Relaxed structures from a DFT study of O on C's site at the C core of the basal 90° Shockley partial in SiC (P63mc)

They can include metastable forms and reference structures, such as a clean host or a free molecule. Learned potentials proposed many of the starting structures, and made any amorphous part.

The defect in the dipole's cell (C447OSi448, charge -2), relaxed in r2SCAN:
896
Lattice="19.5527 -20.1928 -1.5565 17.7566 20.1928 1.5522 0 0 12.3107" pbc="T T T"
Si 8.977 -2.377 -0.146
C 17.574 -17.965 -0.021
Si 19.368 -17.343 -0.017
C 19.452 -15.448 -0.017
Si 15.939 -14.794 -0.016
Si 21.244 -14.825 -0.016
C 15.971 -12.904 -0.014
C 21.283 -12.921 -0.016
Si 14.207 -12.272 -0.012
Si 19.513 -12.288 -0.015
Si 24.855 -12.319 -0.018
C 14.207 -10.401 -0.011
C 19.522 -10.396 -0.013
C 24.868 -10.403 -0.014
Si 12.431 -9.786 -0.01
Si 17.744 -9.764 -0.011
Si 23.087 -9.76 -0.013
Si 28.434 -9.77 -0.014
C 12.416 -7.917 -0.012
C 17.723 -7.873 -0.01
C 23.079 -7.847 -0.01
C 28.443 -7.837 -0.009
Si 8.883 -7.333 -0.015
Si 14.173 -7.277 -0.008
Si 19.492 -7.24 -0.01
Si 24.861 -7.202 -0.009
Si 30.236 -7.212 -0.018
C 8.888 -5.481 -0.028
C 14.135 -5.404 -0.006
C 19.442 -5.351 -0.009
C 24.833 -5.289 -0.005
C 30.261 -5.292 -0.023
Si 10.65 -4.88 -0.005
Si 5.414 -4.789 -0.012
Si 15.876 -4.744 -0.006
Si 21.205 -4.707 -0.011
Si 32.082 -4.693 -0.015
Si 26.621 -4.622 0.029
C 10.657 -3.058 0.003
C 5.49 -2.915 -0.005
C 15.779 -2.855 -0.003
C 21.095 -2.812 -0.015
C 32.161 -2.786 -0.021
Si 3.78 -2.228 -0.001
Si 13.986 -2.248 0.004
Si 19.274 -2.197 -0.01
Si 24.646 -2.117 0.01
Si 30.375 -2.11 -0.033
C 13.775 -0.364 0.018
C 3.947 -0.335 0.011
C 19.079 -0.312 -0.014
C 35.995 -0.304 -0.015
C 26.567 -2.686 0.089
Si 11.943 0.213 0.076
Si 5.789 0.259 0.057
Si 27.171 0.538 0.369
Si 9.209 0.11 1.318
Si 25.082 0.536 1.402
C 20.225 -17.979 1.524
C 22.117 -15.466 1.524
C 16.804 -15.432 1.522
Si 23.922 -14.858 1.523
Si 18.584 -14.808 1.521
C 13.326 -12.881 1.527
C 18.623 -12.912 1.523
C 23.953 -12.942 1.523
Si 16.857 -12.28 1.524
Si 22.18 -12.299 1.524
C 11.551 -10.407 1.531
C 16.861 -10.397 1.527
C 22.193 -10.396 1.526
C 27.541 -10.416 1.524
Si 9.774 -9.799 1.531
Si 15.085 -9.772 1.529
Si 20.41 -9.763 1.527
Si 25.763 -9.762 1.525
C 9.768 -7.937 1.524
C 15.066 -7.892 1.529
C 20.394 -7.863 1.529
C 25.764 -7.836 1.529
Si 11.536 -7.321 1.534
Si 16.826 -7.253 1.53
Si 22.17 -7.228 1.529
Si 27.551 -7.194 1.534
C 11.52 -5.471 1.538
C 6.276 -5.427 1.523
C 16.779 -5.371 1.531
C 22.123 -5.332 1.53
C 27.559 -5.271 1.545
Si 8.049 -4.819 1.501
Si 13.248 -4.781 1.535
Si 18.531 -4.725 1.53
Si 23.895 -4.678 1.532
Si 29.386 -4.66 1.53
C 2.882 -2.865 1.533
C 8.121 -2.925 1.462
C 13.18 -2.898 1.541
C 18.425 -2.834 1.529
C 23.781 -2.783 1.534
C 29.455 -2.761 1.53
Si 11.403 -2.307 1.539
Si 6.405 -2.242 1.504
Si 16.621 -2.214 1.534
Si 21.943 -2.175 1.531
Si 33.116 -2.175 1.522
C 6.665 -0.411 1.496
C 1.317 -0.314 1.538
C 16.438 -0.33 1.529
C 21.701 -0.293 1.528
C 33.353 -0.282 1.495
Si 3.126 0.303 1.542
Si 14.621 0.283 1.545
Si 19.9 0.328 1.536
Si 35.156 0.336 1.517
Si 29.925 0.394 1.521
C 8.926 2.022 1.488
C 3.338 2.199 1.537
C 14.401 2.179 1.535
C 19.731 2.221 1.539
Si 10.744 2.706 1.536
Si 5.172 2.801 1.532
Si 16.16 2.821 1.538
Si 21.471 2.866 1.538
Si 31.857 2.894 1.539
C 10.676 4.63 1.533
C 5.241 4.703 1.534
C 16.074 4.714 1.54
C 21.4 4.751 1.544
C 31.92 4.78 1.54
Si 7.058 5.287 1.525
Si 12.461 5.294 1.54
Si 17.84 5.356 1.541
Si 28.427 5.461 1.547
C 7.079 7.218 1.534
C 12.441 7.214 1.54
C 17.801 7.252 1.543
C 23.121 7.286 1.549
C 28.427 7.325 1.544
Si 10.653 7.839 1.54
Si 16.013 7.867 1.542
Si 21.344 7.892 1.546
C 10.658 9.764 1.542
C 16.009 9.763 1.543
C 21.332 9.77 1.545
C 26.645 9.779 1.546
Si 14.23 10.396 1.543
Si 19.561 10.4 1.544
Si 24.87 10.393 1.545
C 14.252 12.305 1.545
C 19.575 12.29 1.544
C 24.869 12.259 1.543
Si 16.041 12.928 1.545
Si 21.352 12.909 1.543
C 16.094 14.822 1.546
C 21.392 14.787 1.544
Si 17.892 15.451 1.546
C 17.996 17.346 1.548
Si 16.252 17.994 1.545
Si 27.663 -2.095 1.605
C 11.112 -0.438 1.583
C 30.082 2.288 1.555
C 24.913 2.388 1.55
Si 26.663 2.994 1.6
C 26.666 4.849 1.573
Si 23.149 5.407 1.551
Si 26.652 7.921 1.551
C 28.155 -0.24 1.735
C 8.894 -5.466 3.047
C 5.514 -2.901 3.049
Si 8.927 -2.394 3.045
Si 24.686 -2.121 3.042
O 8.889 -0.66 3.029
C 30.817 -0.25 3.011
C 24.416 -0.237 2.999
Si 5.83 0.25 3.009
Si 22.558 0.36 3.047
Si 32.56 0.36 3.047
C 6.065 2.149 3.048
Si 7.934 2.68 3.018
C 7.959 4.618 3.047
C 17.57 -17.964 3.058
Si 19.365 -17.341 3.059
C 19.449 -15.447 3.061
Si 15.949 -14.78 3.062
Si 21.242 -14.825 3.06
C 15.977 -12.896 3.065
C 21.281 -12.92 3.061
Si 14.209 -12.273 3.068
Si 19.512 -12.288 3.063
Si 24.859 -12.321 3.059
C 14.208 -10.402 3.069
C 19.521 -10.396 3.066
C 24.869 -10.404 3.063
Si 12.433 -9.788 3.07
Si 17.743 -9.765 3.067
Si 23.088 -9.76 3.064
Si 28.435 -9.769 3.065
C 12.421 -7.923 3.071
C 17.722 -7.874 3.069
C 23.079 -7.847 3.067
C 28.443 -7.836 3.073
Si 8.888 -7.323 3.058
Si 14.175 -7.276 3.069
Si 19.491 -7.241 3.068
Si 24.861 -7.204 3.067
Si 30.236 -7.212 3.074
C 14.14 -5.406 3.069
C 19.439 -5.353 3.07
C 24.835 -5.292 3.068
C 30.263 -5.293 3.082
Si 5.425 -4.778 3.06
Si 10.65 -4.837 3.073
Si 15.879 -4.742 3.072
Si 21.202 -4.709 3.069
Si 32.088 -4.7 3.071
Si 26.624 -4.624 3.074
C 10.641 -2.98 3.08
C 15.79 -2.856 3.072
C 21.087 -2.817 3.068
C 32.181 -2.805 3.074
C 26.575 -2.69 3.077
Si 3.799 -2.226 3.061
Si 13.997 -2.238 3.083
Si 19.268 -2.199 3.072
Si 30.413 -2.114 3.066
C 13.809 -0.36 3.061
C 3.983 -0.337 3.058
C 19.058 -0.315 3.069
C 35.991 -0.302 3.068
Si 11.934 0.2 3.129
Si 0.498 0.321 3.083
Si 17.253 0.308 3.078
C 11.696 2.113 3.068
C 17.076 2.204 3.078
C 22.358 2.248 3.08
C 32.707 2.255 3.072
C 27.526 2.378 3.146
Si 2.488 2.827 3.083
Si 13.462 2.774 3.079
Si 18.825 2.842 3.076
Si 24.072 2.932 3.1
Si 34.483 2.871 3.07
Si 29.276 3 3.09
C 13.385 4.679 3.078
C 18.745 4.731 3.079
C 24.033 4.803 3.101
C 29.3 4.852 3.081
Si 9.761 5.253 3.073
Si 15.158 5.331 3.08
Si 20.502 5.376 3.082
Si 25.784 5.449 3.107
Si 31.07 5.439 3.079
C 9.759 7.195 3.077
C 15.125 7.237 3.081
C 20.466 7.265 3.083
C 25.771 7.314 3.094
Si 7.981 7.848 3.074
Si 13.331 7.849 3.081
Si 18.685 7.88 3.082
Si 23.996 7.911 3.088
Si 29.311 7.924 3.084
C 13.333 9.761 3.082
C 18.675 9.768 3.082
C 23.987 9.776 3.084
Si 11.554 10.41 3.081
Si 16.9 10.399 3.082
Si 22.217 10.403 3.083
C 11.569 12.338 3.084
C 16.921 12.297 3.083
C 22.226 12.284 3.081
Si 13.367 12.947 3.082
Si 18.703 12.923 3.083
Si 24.002 12.894 3.079
C 13.411 14.848 3.082
C 18.754 14.81 3.083
Si 20.543 15.439 3.083
Si 15.222 15.466 3.084
C 15.324 17.364 3.083
Si 18.907 17.983 3.087
Si 27.875 0.565 3.441
Si 29.968 0.541 4.468
C 8.82 2.022 4.539
C 20.227 -17.978 4.594
C 22.117 -15.465 4.595
C 16.802 -15.433 4.6
Si 23.923 -14.859 4.593
Si 18.583 -14.809 4.6
C 13.323 -12.887 4.606
C 18.622 -12.912 4.602
C 23.953 -12.942 4.596
Si 16.857 -12.279 4.604
Si 22.181 -12.299 4.599
C 11.551 -10.407 4.608
C 16.861 -10.396 4.607
C 22.193 -10.396 4.603
C 27.541 -10.417 4.601
Si 9.775 -9.798 4.605
Si 15.085 -9.77 4.608
Si 20.411 -9.762 4.604
Si 25.764 -9.76 4.602
C 9.77 -7.938 4.597
C 15.065 -7.889 4.61
C 20.396 -7.861 4.607
C 25.763 -7.834 4.607
Si 11.533 -7.31 4.606
Si 16.825 -7.252 4.609
Si 22.172 -7.225 4.606
Si 27.546 -7.184 4.612
C 11.519 -5.455 4.608
C 6.263 -5.444 4.598
C 16.777 -5.371 4.612
C 22.13 -5.327 4.607
C 27.536 -5.248 4.624
Si 8.031 -4.849 4.586
Si 13.257 -4.779 4.612
Si 18.528 -4.725 4.61
Si 23.906 -4.671 4.605
Si 29.34 -4.609 4.607
C 8.069 -2.996 4.552
C 2.899 -2.858 4.608
C 13.201 -2.919 4.618
C 18.42 -2.834 4.612
C 23.815 -2.767 4.597
C 29.337 -2.633 4.602
Si 6.39 -2.265 4.587
Si 11.433 -2.265 4.628
Si 16.614 -2.215 4.616
Si 21.953 -2.173 4.601
Si 33.127 -2.176 4.604
C 11.321 -0.477 4.634
C 6.585 -0.384 4.555
C 1.365 -0.315 4.62
C 16.42 -0.332 4.62
C 21.7 -0.293 4.577
C 33.355 -0.283 4.601
Si 8.427 0.141 4.552
Si 3.209 0.293 4.632
Si 14.592 0.275 4.626
Si 19.896 0.327 4.599
Si 35.155 0.337 4.609
Si 25.121 0.387 4.598
C 3.369 2.188 4.62
C 14.4 2.176 4.62
C 19.724 2.221 4.614
C 24.96 2.286 4.631
C 30.14 2.391 4.618
Si 10.705 2.627 4.599
Si 5.213 2.761 4.619
Si 16.157 2.816 4.618
Si 21.463 2.866 4.615
Si 31.89 2.938 4.613
C 10.66 4.595 4.61
C 5.257 4.678 4.616
C 16.075 4.711 4.618
C 21.396 4.753 4.62
C 26.664 4.835 4.649
C 31.939 4.81 4.616
Si 7.069 5.273 4.601
Si 12.452 5.277 4.615
Si 17.84 5.354 4.619
Si 23.142 5.42 4.627
Si 28.427 5.451 4.63
C 7.082 7.211 4.609
C 12.437 7.207 4.618
C 17.802 7.252 4.62
C 23.117 7.294 4.626
C 28.427 7.318 4.625
Si 10.653 7.84 4.615
Si 16.014 7.867 4.619
Si 21.342 7.896 4.622
Si 26.653 7.921 4.629
C 10.659 9.765 4.619
C 16.009 9.764 4.62
C 21.331 9.773 4.62
C 26.646 9.78 4.622
Si 14.23 10.399 4.62
Si 19.561 10.403 4.621
Si 24.872 10.397 4.621
C 14.252 12.308 4.621
C 19.577 12.293 4.62
C 24.872 12.266 4.617
Si 16.042 12.93 4.621
Si 21.355 12.914 4.62
C 16.096 14.824 4.622
C 21.4 14.793 4.618
Si 17.895 15.454 4.622
C 18 17.35 4.626
Si 16.252 17.995 4.624
Si 27.382 -2.066 4.671
Si 26.669 2.975 4.674
C 26.896 -0.233 4.797
C 17.573 -17.965 6.131
Si 19.367 -17.342 6.132
C 19.452 -15.448 6.136
Si 15.939 -14.794 6.14
Si 21.243 -14.825 6.135
C 15.97 -12.904 6.142
C 21.283 -12.921 6.138
Si 14.206 -12.271 6.143
Si 19.513 -12.288 6.14
Si 24.856 -12.317 6.134
C 14.206 -10.4 6.145
C 19.522 -10.395 6.143
C 24.868 -10.402 6.14
Si 12.43 -9.784 6.148
Si 17.744 -9.763 6.144
Si 23.087 -9.759 6.142
Si 28.434 -9.77 6.14
C 12.415 -7.915 6.148
C 17.724 -7.872 6.147
C 23.079 -7.847 6.145
C 28.443 -7.837 6.146
Si 8.889 -7.337 6.134
Si 19.492 -7.24 6.146
Si 24.86 -7.202 6.146
Si 30.236 -7.212 6.137
C 8.892 -5.493 6.121
C 19.441 -5.351 6.148
C 30.261 -5.292 6.132
Si 5.42 -4.796 6.138
Si 10.64 -4.83 6.143
Si 21.204 -4.706 6.146
Si 32.082 -4.693 6.14
C 10.619 -2.987 6.148
C 5.506 -2.911 6.134
C 21.093 -2.811 6.143
C 32.161 -2.786 6.133
Si 8.878 -2.357 6.11
Si 19.269 -2.197 6.149
Si 30.375 -2.11 6.122
C 8.817 -0.591 6.054
C 24.237 -0.261 6.102
C 36.008 -0.304 6.137
C 30.637 -0.217 6.075
Si 11.947 0.21 6.149
Si 0.503 0.321 6.146
Si 22.493 0.351 6.127
Si 32.492 0.371 6.118
C 22.349 2.247 6.15
C 32.694 2.257 6.15
Si 7.969 2.681 6.127
Si 34.478 2.868 6.15
C 7.966 4.624 6.136
Si 9.766 5.259 6.145
Si 7.981 7.849 6.149
Si 14.173 -7.274 6.15
C 14.135 -5.404 6.156
C 24.832 -5.288 6.151
Si 15.875 -4.742 6.152
Si 26.621 -4.621 6.185
C 15.783 -2.855 6.159
C 26.567 -2.686 6.244
Si 3.803 -2.228 6.154
Si 13.988 -2.24 6.158
Si 24.645 -2.117 6.165
C 13.799 -0.362 6.192
C 4.069 -0.345 6.194
C 19.065 -0.312 6.151
Si 6.013 0.206 6.236
Si 17.244 0.308 6.163
C 6.113 2.121 6.176
C 11.69 2.121 6.153
C 17.072 2.203 6.161
C 27.515 2.355 6.225
Si 2.489 2.828 6.151
Si 13.458 2.777 6.154
Si 18.824 2.839 6.157
Si 24.066 2.936 6.153
Si 29.268 2.949 6.173
C 13.386 4.682 6.156
C 18.744 4.729 6.158
C 24.03 4.805 6.158
C 29.293 4.821 6.167
Si 15.158 5.331 6.155
Si 20.501 5.374 6.16
Si 25.783 5.447 6.181
Si 31.063 5.428 6.157
C 9.761 7.199 6.153
C 15.126 7.237 6.157
C 20.466 7.264 6.16
C 25.771 7.313 6.169
Si 13.334 7.85 6.155
Si 18.684 7.879 6.159
Si 23.996 7.91 6.164
Si 29.311 7.926 6.161
C 13.335 9.76 6.157
C 18.675 9.767 6.159
C 23.986 9.776 6.16
Si 11.556 10.406 6.158
Si 16.9 10.399 6.159
Si 22.215 10.399 6.16
C 11.575 12.327 6.162
C 16.921 12.298 6.16
C 22.222 12.278 6.158
Si 13.37 12.944 6.162
Si 18.705 12.924 6.159
Si 23.996 12.885 6.156
C 13.417 14.845 6.164
C 18.758 14.812 6.159
Si 20.549 15.442 6.158
Si 15.226 15.464 6.162
C 15.331 17.362 6.163
Si 18.922 17.984 6.163
Si 27.171 0.538 6.524
Si 9.33 0.196 7.524
C 8.042 -3.086 7.622
C 33.354 -0.282 7.647
Si 25.082 0.536 7.556
C 8.966 2.105 7.64
C 20.221 -17.979 7.672
Si 22.034 -17.363 7.671
C 22.115 -15.464 7.673
C 16.805 -15.432 7.677
Si 23.92 -14.854 7.668
Si 18.584 -14.808 7.675
C 13.326 -12.881 7.683
C 18.623 -12.912 7.678
C 23.953 -12.939 7.673
Si 16.857 -12.279 7.68
Si 22.18 -12.297 7.677
C 11.55 -10.409 7.686
C 16.861 -10.397 7.682
C 22.192 -10.395 7.68
C 27.54 -10.415 7.679
Si 9.775 -9.799 7.685
Si 15.085 -9.772 7.684
Si 20.41 -9.762 7.682
Si 25.763 -9.761 7.68
C 9.766 -7.939 7.68
C 15.066 -7.892 7.686
C 20.394 -7.862 7.684
C 25.764 -7.835 7.684
Si 11.527 -7.306 7.686
Si 16.825 -7.252 7.686
Si 22.17 -7.227 7.684
Si 27.551 -7.193 7.689
C 6.246 -5.467 7.681
C 11.504 -5.447 7.69
C 16.777 -5.37 7.69
C 22.123 -5.332 7.686
C 27.559 -5.271 7.7
Si 8.022 -4.897 7.659
Si 13.237 -4.77 7.689
Si 18.529 -4.724 7.687
Si 23.895 -4.678 7.687
Si 29.386 -4.66 7.685
C 2.887 -2.87 7.685
C 13.159 -2.887 7.699
C 18.42 -2.832 7.689
C 23.781 -2.783 7.689
C 29.455 -2.761 7.685
Si 6.372 -2.359 7.706
Si 11.373 -2.281 7.686
Si 16.612 -2.213 7.696
Si 21.942 -2.175 7.686
Si 33.116 -2.175 7.675
C 11.143 -0.405 7.745
C 1.337 -0.317 7.685
C 16.406 -0.329 7.715
C 21.7 -0.292 7.684
Si 3.158 0.298 7.687
Si 14.57 0.281 7.731
Si 19.897 0.328 7.693
Si 35.156 0.336 7.665
Si 29.924 0.394 7.676
C 3.349 2.192 7.689
C 14.387 2.178 7.708
C 19.729 2.222 7.695
C 30.082 2.288 7.71
C 24.913 2.388 7.705
Si 10.752 2.742 7.683
Si 5.188 2.778 7.685
Si 16.151 2.817 7.7
Si 21.47 2.866 7.693
Si 31.857 2.895 7.694
C 5.249 4.689 7.685
C 10.691 4.655 7.692
C 16.071 4.712 7.697
C 21.399 4.751 7.699
C 26.666 4.849 7.728
C 31.92 4.781 7.695
Si 7.061 5.29 7.67
Si 12.469 5.305 7.694
Si 17.838 5.354 7.697
Si 23.148 5.407 7.706
Si 28.427 5.461 7.703
C 7.079 7.221 7.685
C 12.446 7.222 7.696
C 17.801 7.251 7.697
C 23.121 7.286 7.703
C 28.427 7.325 7.699
Si 10.655 7.842 7.693
Si 16.013 7.866 7.697
Si 21.343 7.891 7.699
Si 26.652 7.922 7.706
C 10.659 9.766 7.697
C 16.009 9.763 7.698
C 21.331 9.768 7.697
C 26.646 9.781 7.699
Si 14.23 10.397 7.698
Si 19.561 10.4 7.698
Si 24.87 10.393 7.698
C 14.253 12.306 7.7
C 19.575 12.29 7.698
C 24.869 12.259 7.695
Si 16.043 12.928 7.699
Si 21.352 12.908 7.697
C 16.097 14.823 7.7
C 21.395 14.788 7.696
Si 17.896 15.452 7.698
C 18.004 17.346 7.699
Si 16.258 17.994 7.698
Si 27.663 -2.095 7.76
Si 26.663 2.993 7.755
C 6.712 -0.533 7.947
C 28.155 -0.24 7.891
C 8.244 -0.543 8.785
Si 8.789 -2.361 9.126
C 17.569 -17.965 9.212
Si 19.364 -17.342 9.212
C 19.45 -15.448 9.214
Si 15.95 -14.781 9.218
Si 21.241 -14.824 9.213
C 15.977 -12.896 9.22
C 21.282 -12.92 9.215
Si 14.209 -12.273 9.223
Si 19.512 -12.288 9.218
Si 24.856 -12.319 9.213
C 14.207 -10.402 9.224
C 19.521 -10.396 9.221
C 24.868 -10.403 9.218
Si 12.432 -9.787 9.223
Si 17.743 -9.765 9.222
Si 23.087 -9.76 9.22
Si 28.434 -9.769 9.221
C 12.418 -7.92 9.22
C 17.723 -7.874 9.224
C 23.079 -7.847 9.222
C 28.443 -7.836 9.229
Si 8.885 -7.34 9.22
Si 14.173 -7.275 9.222
Si 19.491 -7.241 9.224
Si 24.861 -7.204 9.223
Si 30.236 -7.212 9.23
C 8.881 -5.494 9.212
C 14.134 -5.402 9.224
C 19.44 -5.352 9.226
C 24.835 -5.292 9.223
C 30.263 -5.293 9.237
Si 5.405 -4.815 9.229
Si 10.615 -4.821 9.218
Si 15.873 -4.741 9.227
Si 21.202 -4.708 9.224
Si 32.089 -4.7 9.226
Si 26.624 -4.624 9.229
C 5.474 -2.945 9.24
C 10.565 -2.937 9.228
C 15.772 -2.851 9.232
C 21.087 -2.816 9.224
C 32.181 -2.805 9.228
C 26.576 -2.69 9.232
Si 3.774 -2.244 9.23
Si 13.971 -2.242 9.238
Si 19.267 -2.198 9.228
Si 24.687 -2.121 9.197
Si 30.413 -2.114 9.221
C 3.937 -0.347 9.243
C 19.057 -0.314 9.227
C 30.817 -0.25 9.165
C 35.985 -0.302 9.214
C 24.418 -0.237 9.153
Si 0.488 0.321 9.223
Si 17.251 0.311 9.238
Si 22.561 0.361 9.201
Si 32.561 0.36 9.2
C 6.053 2.133 9.22
C 17.076 2.206 9.236
C 22.359 2.248 9.234
C 32.707 2.255 9.226
Si 7.936 2.712 9.16
Si 13.451 2.774 9.247
Si 18.826 2.843 9.232
Si 34.484 2.87 9.223
Si 29.277 3 9.245
C 7.95 4.64 9.199
C 13.378 4.678 9.237
C 18.744 4.732 9.235
C 29.3 4.852 9.237
Si 9.758 5.266 9.225
Si 15.156 5.33 9.237
Si 20.502 5.376 9.237
Si 31.07 5.438 9.235
C 9.758 7.202 9.232
C 15.124 7.237 9.237
C 20.466 7.264 9.238
C 25.772 7.314 9.248
Si 7.979 7.85 9.229
Si 13.332 7.853 9.237
Si 18.684 7.879 9.236
Si 23.996 7.909 9.242
Si 29.311 7.923 9.239
C 13.333 9.763 9.238
C 18.674 9.766 9.236
C 23.985 9.774 9.238
Si 11.553 10.411 9.237
Si 16.9 10.398 9.237
Si 22.212 10.394 9.237
C 11.569 12.338 9.239
C 16.92 12.296 9.237
C 22.214 12.269 9.236
Si 13.368 12.946 9.237
Si 18.702 12.92 9.237
Si 23.987 12.87 9.235
C 13.412 14.848 9.237
C 18.754 14.808 9.237
Si 20.543 15.433 9.236
Si 15.223 15.465 9.237
C 15.325 17.364 9.235
Si 18.913 17.981 9.237
C 13.706 -0.364 9.293
Si 5.735 0.236 9.294
Si 11.814 0.217 9.329
C 11.665 2.12 9.256
C 27.527 2.378 9.302
Si 24.073 2.932 9.255
C 24.033 4.803 9.256
Si 25.784 5.449 9.262
Si 27.876 0.565 9.596
Si 8.273 0.196 10.529
Si 29.969 0.54 10.623
Si 23.917 -14.849 10.749
C 11.509 -5.458 10.749
Si 8.016 -4.862 10.74
C 8.037 -3.011 10.712
C 21.706 -0.292 10.73
C 8.773 2.068 10.701
C 20.219 -17.978 10.751
Si 22.03 -17.359 10.752
C 22.114 -15.461 10.751
C 16.803 -15.434 10.756
Si 18.584 -14.81 10.756
C 13.323 -12.888 10.762
C 18.623 -12.913 10.757
C 23.952 -12.937 10.752
Si 16.858 -12.28 10.76
Si 22.179 -12.297 10.755
C 11.551 -10.408 10.762
C 16.861 -10.397 10.762
C 22.192 -10.395 10.758
C 27.54 -10.417 10.757
Si 9.774 -9.801 10.764
Si 15.085 -9.77 10.761
Si 20.411 -9.761 10.759
Si 25.763 -9.761 10.758
C 9.767 -7.941 10.76
C 15.064 -7.889 10.762
C 20.396 -7.861 10.762
C 25.763 -7.834 10.762
Si 11.53 -7.315 10.754
Si 16.825 -7.252 10.763
Si 22.173 -7.225 10.761
Si 27.546 -7.185 10.768
C 6.253 -5.462 10.763
C 16.776 -5.37 10.764
C 22.13 -5.327 10.762
C 27.537 -5.248 10.779
Si 13.247 -4.789 10.764
Si 18.528 -4.724 10.764
Si 23.907 -4.671 10.76
Si 29.341 -4.609 10.762
C 2.877 -2.867 10.77
C 13.179 -2.913 10.77
C 18.417 -2.833 10.766
C 23.816 -2.767 10.752
C 29.338 -2.633 10.757
Si 11.402 -2.357 10.789
Si 6.354 -2.288 10.775
Si 16.611 -2.214 10.769
Si 21.956 -2.173 10.755
Si 33.126 -2.176 10.758
Si 27.383 -2.066 10.827
C 6.508 -0.396 10.84
C 1.315 -0.316 10.769
C 16.413 -0.329 10.776
C 33.354 -0.283 10.755
Si 3.123 0.301 10.783
Si 14.589 0.284 10.792
Si 19.905 0.329 10.75
Si 35.153 0.336 10.761
Si 25.122 0.387 10.753
C 3.342 2.195 10.769
C 14.401 2.18 10.779
C 19.729 2.222 10.768
C 24.96 2.286 10.786
C 30.14 2.391 10.773
Si 10.672 2.664 10.769
Si 5.182 2.791 10.766
Si 16.162 2.821 10.775
Si 21.466 2.867 10.77
Si 31.891 2.937 10.768
Si 26.669 2.975 10.829
C 10.65 4.61 10.771
C 5.245 4.696 10.764
C 16.074 4.713 10.774
C 21.398 4.753 10.775
C 26.664 4.835 10.804
C 31.94 4.809 10.771
Si 7.061 5.28 10.756
Si 12.447 5.283 10.773
Si 17.841 5.356 10.774
Si 23.143 5.42 10.782
Si 28.427 5.45 10.786
C 7.08 7.215 10.767
C 12.435 7.209 10.773
C 17.802 7.252 10.776
C 23.118 7.294 10.781
C 28.427 7.317 10.78
Si 10.651 7.842 10.772
Si 16.014 7.867 10.775
Si 21.341 7.893 10.778
Si 26.653 7.92 10.785
C 10.658 9.766 10.775
C 16.009 9.764 10.776
C 21.329 9.768 10.777
C 26.646 9.779 10.778
Si 14.23 10.399 10.776
Si 19.558 10.398 10.776
Si 24.87 10.39 10.777
C 14.252 12.308 10.777
C 19.57 12.286 10.777
C 24.867 12.255 10.775
Si 16.042 12.929 10.776
Si 21.346 12.901 10.776
C 16.094 14.823 10.776
C 21.383 14.777 10.777
Si 17.893 15.451 10.776
C 17.998 17.348 10.776
Si 16.25 17.994 10.774
C 10.99 -0.533 10.988
C 26.897 -0.233 10.953
C 9.435 -0.572 11.714
C 30.638 -0.217 12.23
C 24.239 -0.262 12.257
Si 0.483 0.322 12.308
Si 17.266 0.312 12.306
Si 22.495 0.351 12.282
Si 32.494 0.37 12.274
C 11.68 2.111 12.305
C 6.047 2.156 12.313
C 17.081 2.206 12.31
C 22.35 2.247 12.305
C 32.696 2.256 12.305
Si 7.919 2.679 12.282
Si 13.459 2.781 12.309
Si 18.831 2.842 12.31
Si 24.067 2.936 12.309
Si 29.268 2.948 12.328
Si 34.48 2.867 12.306
C 7.952 4.62 12.302
C 13.38 4.681 12.31
C 18.747 4.731 12.313
C 24.03 4.805 12.314
C 29.294 4.821 12.323
Si 9.754 5.259 12.308
Si 15.157 5.332 12.312
Si 20.503 5.375 12.315
Si 25.784 5.446 12.336
Si 31.064 5.427 12.313
C 9.757 7.198 12.31
C 15.124 7.237 12.313
C 20.467 7.265 12.317
C 25.771 7.312 12.325
Si 13.331 7.849 12.312
Si 7.979 7.85 12.308
Si 18.685 7.879 12.315
Si 23.996 7.908 12.321
Si 29.311 7.925 12.316
C 13.334 9.759 12.313
C 18.674 9.766 12.316
C 23.986 9.773 12.318
Si 11.555 10.406 12.314
Si 16.899 10.398 12.315
Si 22.213 10.395 12.316
C 11.575 12.327 12.317
C 16.919 12.297 12.316
C 22.217 12.272 12.315
Si 13.37 12.944 12.318
Si 18.701 12.92 12.316
Si 23.992 12.873 12.314
C 13.417 14.845 12.319
C 18.751 14.808 12.317
Si 20.539 15.434 12.317
Si 15.225 15.464 12.317
C 15.331 17.362 12.317
Si 18.903 17.981 12.319
C 27.515 2.355 12.381
